Relaxed surfaces of Mn2GeTe4 (Pnma)

Miller indices refer to the conventional cell with roughly a = 14.4 Å, b = 8.3 Å, c = 6.8 Å. A slab's termination, or an adsorbate's site, needn't be the most stable one. Unless it was free, the lattice is the bulk crystal's, which may come from another functional.

A (100) slab (4 Ge, 8 Mn and 16 Te atoms, net moment 0.1 μB), relaxed in r2SCAN:
28
Lattice="6.8267 0 0 0 8.3375 0 0 0 28.2003" pbc="T T F"
Te 1.674 0.124 7.979
Te 1.674 4.045 7.979
Te 5.385 2.084 8.934
Mn 2.528 6.253 9.169
Ge 2.847 2.084 9.252
Te 5.25 6.253 9.412
Mn 0.017 0.119 10.341
Mn 0.017 4.05 10.341
Te 1.706 2.084 11.613
Te 1.563 6.253 11.767
Ge 4.194 6.253 11.83
Te 5.329 4.181 12.938
Te 5.329 8.326 12.938
Mn 3.456 2.084 13.789
Mn 0.043 6.253 14.412
Te 1.916 0.012 15.263
Te 1.916 4.157 15.263
Ge 0.781 2.084 16.371
Te 4.976 2.084 16.433
Te 5.119 6.253 16.588
Mn 3.43 4.288 17.859
Mn 3.43 8.219 17.859
Te 1.837 2.084 18.788
Ge 6.26 6.253 18.948
Mn 5.942 2.084 19.032
Te 1.972 6.253 19.267
Te 5.088 4.293 20.222
Te 5.088 8.214 20.222

A (101) slab (8 Ge, 16 Mn and 32 Te atoms, net moment 1.4 μB), relaxed in r2SCAN with the first 18 atoms held:
56
Lattice="8.3375 0 0 0 15.9633 0 0 0 26.5735" pbc="T T F"
Te 6.253 9.171 11.232
Mn 6.253 6.414 11.846
Mn 6.253 14.389 11.86
Te 6.253 3.517 12.071
Ge 2.084 0.605 12.206
Te 2.084 3.219 12.192
Te 4.233 12.397 12.735
Te 8.273 12.397 12.735
Ge 2.084 8.064 13.311
Ge 6.253 10.819 13.263
Te 0.065 6.486 13.839
Te 4.104 6.486 13.839
Ge 6.253 2.315 14.367
Te 6.253 15.663 14.381
Te 2.084 15.366 14.503
Mn 2.084 4.494 14.714
Mn 2.084 12.469 14.728
Te 2.084 9.711 15.341
Ge 2.084 11.139 6.928
Te 0.205 9.412 7.871
Te 3.964 9.412 7.871
Ge 6.253 5.588 8.012
Te 2.084 2.249 8.337
Te 6.253 2.884 8.357
Mn 2.084 7.709 8.944
Mn 2.084 15.557 9.072
Te 2.084 12.766 9.184
Te 6.253 12.76 9.411
Te 0.001 5.929 9.815
Te 4.168 5.929 9.815
Mn 0.059 3.031 10.115
Mn 4.109 3.031 10.115
Mn 4.24 11.066 10.177
Mn 8.266 11.066 10.177
Te 4.23 0.085 10.747
Te 8.276 0.085 10.747
Te 2.084 9.415 11.082
Te 6.253 9.468 15.492
Te 0.062 2.834 15.826
Te 4.107 2.834 15.826
Mn 0.071 7.817 16.397
Mn 4.098 7.817 16.397
Mn 4.228 15.852 16.459
Mn 8.278 15.852 16.459
Te -0.001 12.954 16.758
Te 4.169 12.954 16.758
Te 2.084 6.122 17.163
Te 6.253 6.117 17.39
Mn 6.253 3.325 17.502
Mn 6.253 11.174 17.63
Te 2.084 0.036 18.216
Te 6.253 0.671 18.236
Ge 2.084 13.295 18.561
Te 4.374 9.471 18.702
Te 8.132 9.471 18.702
Ge 6.253 7.744 19.646

A (001) slab (8 Ge, 16 Mn and 32 Te atoms, net moment 2.9 μB), relaxed in r2SCAN:
56
Lattice="8.3375 0 0 0 14.4299 0 0 0 30.1247" pbc="T T F"
Ge 6.253 1.159 7.394
Te 4.299 2.511 8.609
Te 8.207 2.511 8.609
Te 2.084 13.036 8.599
Te 6.253 13.204 8.587
Ge 2.084 5.927 9.926
Mn 0.058 14.326 10.007
Mn 4.11 14.326 10.007
Mn 6.253 3.556 10.209
Mn 2.084 11.001 10.458
Te 2.084 8.307 11.409
Te 6.253 1.073 11.523
Te 0.072 4.839 11.505
Te 4.097 4.839 11.505
Te 6.253 8.651 11.649
Te 2.084 1.084 11.694
Te 0.013 12.06 11.956
Te 4.155 12.06 11.956
Mn 4.275 7.376 13.053
Mn 8.231 7.376 13.053
Ge 2.084 13.266 13.062
Mn 2.084 3.475 13.17
Mn 6.253 10.796 13.504
Ge 6.253 1.122 14.107
Te 2.084 6.061 14.429
Te 6.253 6.063 14.745
Te 4.173 9.608 15.047
Te 8.333 9.608 15.047
Te 4.173 2.393 15.078
Te 8.333 2.393 15.078
Te 6.253 13.278 15.38
Te 2.084 13.276 15.696
Ge 6.253 8.337 16.018
Mn 6.253 3.581 16.621
Mn 2.084 10.69 16.954
Mn 4.275 0.161 17.071
Mn 8.231 0.161 17.071
Ge 2.084 6.051 17.062
Te 0.013 4.845 18.169
Te 4.155 4.845 18.169
Te 2.084 8.299 18.43
Te 6.253 1.436 18.476
Te 6.253 8.288 18.602
Te 0.072 12.054 18.62
Te 4.097 12.054 18.62
Te 2.084 1.092 18.716
Mn 2.084 3.786 19.666
Mn 6.253 10.771 19.916
Mn 0.058 7.111 20.118
Mn 4.11 7.111 20.118
Ge 2.084 13.142 20.198
Te 2.084 5.821 21.526
Te 6.253 5.989 21.537
Te 4.299 9.726 21.515
Te 8.207 9.726 21.515
Ge 6.253 8.374 22.731

A (201) slab (12 Ge, 24 Mn and 48 Te atoms, net moment 1.8 μB), relaxed in r2SCAN with the first 40 atoms held:
84
Lattice="8.3375 0 0 0 19.8655 0 0 0 29.7685" pbc="T T F"
Te 2.084 9.551 11.826
Te 2.084 19.532 11.775
Te 6.253 19.852 11.751
Te 6.253 9.546 12.147
Mn 2.084 12.363 12.099
Mn 0 7.587 12.268
Mn 4.169 7.587 12.268
Mn 6.253 2.811 12.438
Te 2.084 5.628 12.39
Te 6.253 5.623 12.711
Te 2.084 15.187 12.785
Te 6.253 15.507 12.762
Ge 6.253 17.997 13.561
Ge 2.084 3.924 14.343
Te 0.065 12.27 14.272
Te 4.104 12.27 14.272
Te 0.065 2.26 14.354
Te 4.104 2.26 14.354
Mn 2.084 0.095 14.567
Mn 0 15.174 14.748
Mn 4.169 15.174 14.748
Mn 6.253 10.387 14.928
Te 4.233 8.222 15.141
Te 8.273 8.222 15.141
Ge 6.253 6.558 15.153
Te 4.233 18.077 15.223
Te 8.273 18.077 15.223
Ge 2.084 12.35 15.934
Te 2.084 14.84 16.733
Te 6.253 15.16 16.71
Te 2.084 4.859 16.785
Te 6.253 4.854 17.106
Mn 2.084 7.671 17.058
Mn 0 2.895 17.227
Mn 4.169 2.895 17.227
Te 2.084 0.936 17.349
Mn 6.253 17.984 17.397
Te 6.253 0.931 17.67
Te 2.084 10.495 17.744
Te 6.253 10.815 17.721
Te 2.084 0.645 7.799
Te 6.253 0.466 7.956
Mn 2.084 17.94 7.999
Ge 6.253 3.159 8.412
Ge 2.084 8.716 9.187
Te 0.2 6.762 9.446
Te 3.968 6.762 9.446
Te 4.207 17.009 9.385
Te 8.299 17.009 9.385
Mn 0.064 0.157 9.699
Mn 4.105 0.157 9.699
Mn 2.084 4.813 9.806
Ge 6.253 11.193 10.038
Te 4.217 12.856 10.074
Te 8.29 12.856 10.074
Mn 6.253 14.692 10.171
Te 4.235 2.971 10.297
Te 8.271 2.971 10.297
Ge 2.084 17.037 10.975
Ge 6.253 13.307 18.505
Te 0.07 17.39 19.105
Te 4.098 17.39 19.105
Te 0.061 7.514 19.289
Te 4.108 7.514 19.289
Ge 2.084 19.058 19.276
Mn 2.084 15.426 19.596
Mn 6.253 5.611 19.733
Mn 4.211 10.39 19.785
Mn 8.295 10.39 19.785
Te 0.071 13.436 20.048
Te 4.098 13.436 20.048
Ge 6.253 1.799 20.166
Te 4.307 3.538 20.154
Te 8.199 3.538 20.154
Ge 2.084 7.44 21.17
Te 2.084 10.141 21.553
Te 6.253 10.744 21.684
Mn 6.253 13.547 21.771
Mn 4.218 17.797 21.86
Mn 8.288 17.797 21.86
Te 2.084 19.652 21.852
Te 6.253 19.757 22.037
Te 2.084 16.158 22.412
Te 6.253 16.162 22.749
